Relaxed structures: P-31m Ta2N(11-2-1) on Pna21 BeSiN2(100)

1 cell of Ta2N(11-2-1) on 2 of BeSiN2(100), with [2-1-13] along [01-1]; the film is strained by +2.7% and +2.2% in the plane and −1.6% along its normal. The learned potential PET-MAD placed the film on the substrate, for up to three pairs of terminations. DFT then relaxed up to 6 Å on each side of the interface, with the rest of the substrate held and the rest of the film rigid, and the same atoms of each slab alone.

The interface (28 Be, 71 N, 28 Si and 30 Ta atoms), relaxed in r2SCAN+rVV10:
157
Lattice="4.6722 5.7387 0 -4.6722 5.7387 0 0 0 40.96" pbc="T T F"
N 0.602 2.176 6.538
N -4.043 5.062 6.513
N 0.629 5.062 6.513
N 0.602 7.915 6.538
Be -2.498 5.041 6.735
Be 2.174 5.041 6.735
Si -2.449 7.908 6.747
Si 2.223 7.908 6.747
Be 0.018 0.682 7.156
N -1.71 3.613 7.175
Si 0.049 3.678 7.213
Be 0.018 6.421 7.156
N -1.709 9.351 7.175
Si 0.049 9.417 7.213
N -1.747 6.473 7.307
N 2.925 6.473 7.307
N 0.558 3.598 8.942
N 0.558 9.337 8.942
Si -2.342 6.448 8.993
Si 2.331 6.448 8.993
N -4.066 6.454 9.024
N 0.606 6.454 9.024
Be -2.369 3.599 9.053
Be 2.303 3.599 9.053
Be 0.014 2.16 9.769
N -1.735 5.03 9.763
Si 0.022 5.018 9.787
N 2.938 5.03 9.763
N -1.766 7.88 9.786
Be 0.014 7.899 9.769
N 2.906 7.88 9.786
Si 0.022 10.757 9.787
Be -2.335 5.02 11.445
N 0.564 5.003 11.433
Be 2.338 5.02 11.445
Si -2.333 7.891 11.434
Si 2.339 7.891 11.434
N 0.564 10.742 11.433
N 0.59 2.169 11.462
N 0.59 7.908 11.462
N -1.746 3.57 12.249
N -1.746 9.309 12.249
Be 0.001 0.719 12.266
Si 0.003 3.587 12.277
N -1.772 6.474 12.278
Be 0.002 6.458 12.266
N 2.9 6.474 12.278
Si 0.003 9.326 12.277
Be -2.335 3.588 13.93
N 0.564 3.605 13.918
Be 2.338 3.588 13.93
N -4.082 6.439 13.947
N 0.59 6.439 13.947
Si -2.333 6.456 13.918
Si 2.339 6.456 13.918
N 0.564 9.344 13.918
N -1.746 5.038 14.734
N 2.926 5.038 14.734
Be 0.001 2.151 14.751
Si 0.003 5.021 14.762
N -1.772 7.873 14.763
Be 0.002 7.889 14.751
N 2.9 7.873 14.763
Si 0.003 10.76 14.762
N 0.59 2.169 16.431
Be -2.335 5.02 16.415
N 0.564 5.003 16.403
Be 2.338 5.02 16.415
Si -2.333 7.891 16.403
N 0.59 7.908 16.431
Si 2.339 7.891 16.403
N 0.564 10.742 16.403
Be 0.001 0.719 17.235
N -1.746 3.57 17.219
Si 0.003 3.587 17.247
N -1.772 6.474 17.247
Be 0.002 6.458 17.235
N 2.9 6.474 17.247
N -1.746 9.309 17.219
Si 0.003 9.326 17.247
Be -2.333 3.581 18.911
N 0.573 3.6 18.879
Be 2.346 3.589 18.898
N -4.083 6.441 18.914
N 0.591 6.449 18.915
Si -2.331 6.459 18.892
Si 2.345 6.471 18.903
N 0.569 9.332 18.881
Be -0.016 2.168 19.714
N -1.737 5.029 19.695
Si 0.007 5.012 19.7
N 2.928 5.037 19.698
N -1.756 7.878 19.736
Be 0.004 7.909 19.708
Si 0.002 10.745 19.711
N 2.881 7.887 19.774
N 0.595 2.214 21.346
N 0.584 10.719 21.331
Be -2.331 5.002 21.396
N 0.577 5.071 21.351
Be 2.351 5.052 21.407
Si -2.35 7.897 21.384
N 0.59 7.923 21.495
Si 2.365 7.887 21.473
Be -0.191 6.491 21.82
Be 0.027 0.73 21.958
N 2.845 3.594 22.205
N -1.824 6.449 22.18
N 3.032 6.461 22.197
N -1.661 3.582 22.251
Si 0.099 3.642 22.271
Si -0.037 9.405 22.35
Ta -2.647 6.242 24.161
Ta 3.361 6.225 24.198
Ta -1.302 3.579 24.535
Ta 1.964 3.568 24.478
N -1.195 7.774 24.539
N 1.879 7.769 24.501
Ta 0.357 6.281 24.574
Ta 0.36 9.309 24.887
N -4.315 5.622 25.51
Ta 0.358 1.812 26.438
Ta -1.239 7.544 26.63
Ta 1.944 7.539 26.634
N -1.196 3.373 26.706
N 1.896 3.379 26.671
Ta 0.354 4.907 26.946
Ta -2.722 4.971 26.9
Ta 3.422 4.964 26.903
N 0.354 6.872 27.928
Ta -1.206 3.082 28.841
Ta 1.911 3.094 28.836
Ta 0.355 8.852 28.849
N -2.739 4.646 29.01
N 3.45 4.649 29.009
Ta 0.363 0.458 29.234
Ta -1.193 6.191 29.222
Ta 1.914 6.202 29.219
N 0.353 2.405 30.18
Ta 0.356 4.326 31.143
Ta -2.778 4.396 31.162
Ta 3.483 4.391 31.161
N -1.192 5.892 31.354
N 1.907 5.892 31.354
Ta -1.18 1.678 31.492
Ta -2.772 7.423 31.488
Ta 0.36 7.455 31.576
N 0.358 9.474 32.503
Ta -4.316 5.784 33.316
Ta -1.219 5.699 33.47
Ta 1.933 5.695 33.474
Ta -1.326 8.79 33.564
Ta 2.05 8.791 33.562
Ta 0.364 3.129 33.747
N -1.175 1.512 33.778
N -2.78 7.248 33.77
N 0.357 4.981 34.512

The strained slab of P-31m Ta2N(11-2-1) alone (15 N and 30 Ta atoms), relaxed in r2SCAN+rVV10:
45
Lattice="4.6722 5.7387 0 -4.6722 5.7387 0 0 0 24" pbc="T T F"
N -1.187 7.702 6.877
N 1.927 7.702 6.877
Ta -2.623 6.155 7.037
Ta 3.364 6.155 7.037
Ta 0.371 6.109 7.059
Ta -1.248 3.537 7.24
Ta 1.988 3.538 7.241
Ta 0.37 9.16 7.317
N -4.302 5.449 8.116
Ta 0.37 1.715 9.098
Ta -1.171 7.515 9.181
Ta 1.91 7.516 9.18
N -1.161 3.31 9.299
N 1.902 3.311 9.299
Ta -2.737 4.844 9.507
Ta 3.478 4.844 9.508
Ta 0.37 4.861 9.55
N 0.37 6.814 10.499
Ta -1.19 2.987 11.428
Ta 1.928 2.989 11.428
Ta 0.37 8.769 11.437
N -2.718 4.563 11.61
N 3.459 4.566 11.61
Ta -4.296 6.113 11.811
Ta -1.18 6.107 11.799
Ta 1.927 6.118 11.796
N 0.366 2.321 12.757
Ta 0.369 4.242 13.72
Ta -2.765 4.312 13.739
Ta 3.496 4.307 13.738
N -1.179 5.809 13.931
N 1.92 5.808 13.93
Ta -1.167 1.594 14.07
Ta -2.759 7.339 14.065
Ta 0.373 7.371 14.153
N 0.371 9.39 15.08
Ta -4.302 5.7 15.893
Ta -1.205 5.615 16.047
Ta 1.947 5.611 16.051
Ta -1.313 8.706 16.141
Ta 2.063 8.707 16.139
Ta 0.377 3.046 16.324
N -2.767 7.164 16.347
N -1.161 1.429 16.355
N 0.37 4.897 17.089

The interface (28 Be, 71 N, 28 Si and 30 Ta atoms), relaxed in r2SCAN+rVV10:
157
Lattice="4.6722 5.7387 0 -4.6722 5.7387 0 0 0 40.32" pbc="T T F"
N 0.602 2.176 6.55
N -4.043 5.062 6.525
N 0.629 5.062 6.525
N 0.602 7.915 6.55
Be -2.498 5.041 6.747
Be 2.174 5.041 6.747
Si -2.449 7.908 6.758
Si 2.223 7.908 6.758
Be 0.018 0.682 7.168
N -1.71 3.613 7.187
Si 0.049 3.678 7.225
Be 0.018 6.421 7.168
N -1.709 9.351 7.187
Si 0.049 9.417 7.225
N -1.747 6.473 7.319
N 2.925 6.473 7.319
N 0.558 3.598 8.954
Si -2.342 6.448 9.005
Si 2.331 6.448 9.005
N -4.066 6.454 9.035
N 0.606 6.454 9.035
N 0.558 9.337 8.954
Be -2.369 3.599 9.064
Be 2.303 3.599 9.064
Be 0.014 2.16 9.781
N -1.735 5.03 9.774
Si 0.022 5.018 9.799
N 2.938 5.03 9.774
N -1.766 7.88 9.797
Be 0.014 7.899 9.781
N 2.906 7.88 9.797
Si 0.022 10.757 9.799
N 0.564 5.003 11.445
Si -2.333 7.891 11.445
Si 2.339 7.891 11.445
N 0.564 10.742 11.445
N 0.59 2.169 11.473
Be -2.335 5.02 11.457
Be 2.338 5.02 11.457
N 0.59 7.908 11.473
Be 0.001 0.719 12.277
N -1.746 3.57 12.261
Si 0.003 3.587 12.289
N -1.772 6.474 12.289
Be 0.002 6.458 12.277
N 2.9 6.474 12.289
N -1.746 9.309 12.261
Si 0.003 9.326 12.289
Be -2.335 3.588 13.942
N 0.564 3.605 13.93
Be 2.338 3.588 13.942
Si -2.333 6.456 13.93
Si 2.339 6.456 13.93
N 0.564 9.344 13.93
N -4.082 6.439 13.958
N 0.59 6.439 13.958
N -1.746 5.038 14.746
N 2.926 5.038 14.746
Be 0.001 2.151 14.762
Si 0.003 5.021 14.774
N -1.772 7.873 14.774
Be 0.002 7.889 14.762
N 2.9 7.873 14.774
Si 0.003 10.76 14.774
N 0.59 2.169 16.443
Be -2.335 5.02 16.426
N 0.564 5.003 16.414
Be 2.338 5.02 16.426
Si -2.333 7.891 16.415
N 0.59 7.908 16.443
Si 2.339 7.891 16.415
N 0.564 10.742 16.414
Be 0.001 0.719 17.247
N -1.746 3.57 17.23
Be 0.002 6.458 17.247
N -1.746 9.309 17.23
Si 0.003 3.587 17.259
N -1.772 6.474 17.259
N 2.9 6.474 17.259
Si 0.003 9.326 17.259
Be -2.336 3.575 18.931
N 0.573 3.594 18.885
Be 2.35 3.583 18.924
N -4.084 6.441 18.936
Si -2.334 6.462 18.909
N 0.595 6.465 18.891
Si 2.352 6.466 18.914
N 0.569 9.333 18.898
Si 0.003 5.034 19.649
Be -0.012 2.153 19.732
N -1.74 5.028 19.699
N 2.935 5.032 19.717
Be 0.006 7.913 19.727
Si 0.007 10.743 19.742
N -1.761 7.869 19.775
N 2.888 7.869 19.8
N 0.586 5.093 21.263
N 0.606 2.215 21.408
Be -2.35 4.998 21.437
Be 2.378 5.034 21.433
Si -2.328 7.878 21.447
N 0.581 10.719 21.368
Si 2.358 7.848 21.502
N 0.592 7.91 21.495
Be -0.184 6.487 21.816
Be 0.024 0.717 22.037
Si 0.026 3.7 22.099
N -1.681 3.554 22.248
N -1.801 6.42 22.246
N 2.873 3.572 22.257
N 3.021 6.437 22.276
Si -0.012 9.383 22.395
N 0.431 4.19 23.696
Ta -2.601 6.206 24.311
Ta 3.428 6.201 24.322
Ta -1.294 3.533 24.637
Ta 2.128 3.52 24.605
Ta 0.423 6.131 24.558
N -1.077 7.701 24.628
N 1.902 7.711 24.594
Ta 0.427 9.264 24.947
N -4.249 5.596 25.628
Ta 0.425 1.795 26.579
Ta -1.157 7.527 26.726
Ta 2.007 7.528 26.724
N -1.121 3.358 26.803
N 1.971 3.358 26.787
Ta -2.664 4.94 27.012
Ta 0.433 4.896 27.024
Ta 3.52 4.936 27.022
N 0.433 6.849 28.015
Ta 0.428 8.812 28.948
Ta -1.124 3.073 28.958
Ta 1.978 3.082 28.959
N -2.673 4.627 29.133
N 3.539 4.628 29.136
Ta -4.229 6.183 29.326
Ta -1.112 6.176 29.315
Ta 1.995 6.187 29.311
N 0.434 2.394 30.269
Ta 0.436 4.324 31.243
Ta -2.703 4.381 31.245
Ta -1.099 10.116 31.242
N -1.102 5.897 31.457
N 1.978 5.898 31.456
Ta -1.108 1.684 31.581
Ta -2.683 7.428 31.578
Ta 0.44 7.476 31.643
N 0.437 9.467 32.591
Ta -4.234 5.784 33.413
Ta -1.188 5.667 33.509
Ta 2.066 5.661 33.508
Ta 0.444 3.084 33.712
Ta -1.212 8.834 33.746
Ta 2.094 8.836 33.74
N -1.122 1.55 33.849
N -2.674 7.287 33.843

The strained slab of P-31m Ta2N(11-2-1) alone (15 N and 30 Ta atoms), relaxed in r2SCAN+rVV10:
45
Lattice="4.6722 5.7387 0 -4.6722 5.7387 0 0 0 24" pbc="T T F"
N 0.456 4.215 6.875
N -1.088 7.687 7.644
N 2 7.686 7.642
Ta 0.457 6.056 7.697
Ta -1.115 3.507 7.925
Ta 2.028 3.51 7.926
Ta -2.514 6.123 7.863
Ta 3.428 6.123 7.861
Ta 0.456 9.132 8.06
N -4.216 5.419 8.903
Ta 0.456 1.702 9.877
Ta -1.078 7.513 9.934
Ta 1.986 7.512 9.931
N -1.075 3.289 10.044
N 1.988 3.29 10.043
Ta -2.667 4.782 10.262
Ta 0.456 4.848 10.262
Ta 3.578 4.784 10.264
N 0.458 6.781 11.242
Ta -1.1 2.974 12.198
Ta 2.002 2.983 12.199
Ta 0.452 8.713 12.188
N -2.65 4.528 12.373
N 3.563 4.529 12.376
Ta -4.205 6.084 12.566
Ta -1.088 6.077 12.555
Ta 2.019 6.088 12.551
N 0.457 2.295 13.508
Ta 0.46 4.225 14.483
Ta -2.68 4.282 14.485
Ta -1.075 10.017 14.482
N -1.078 5.798 14.697
N 2.002 5.799 14.696
Ta -1.085 1.585 14.821
Ta -2.659 7.329 14.818
Ta 0.463 7.377 14.883
N 0.46 9.368 15.831
Ta -1.164 5.568 16.749
Ta 2.09 5.562 16.748
Ta -4.21 5.685 16.653
Ta 0.467 2.985 16.951
Ta -1.188 8.735 16.986
Ta 2.118 8.737 16.98
N -1.098 1.452 17.089
N -2.651 7.188 17.082
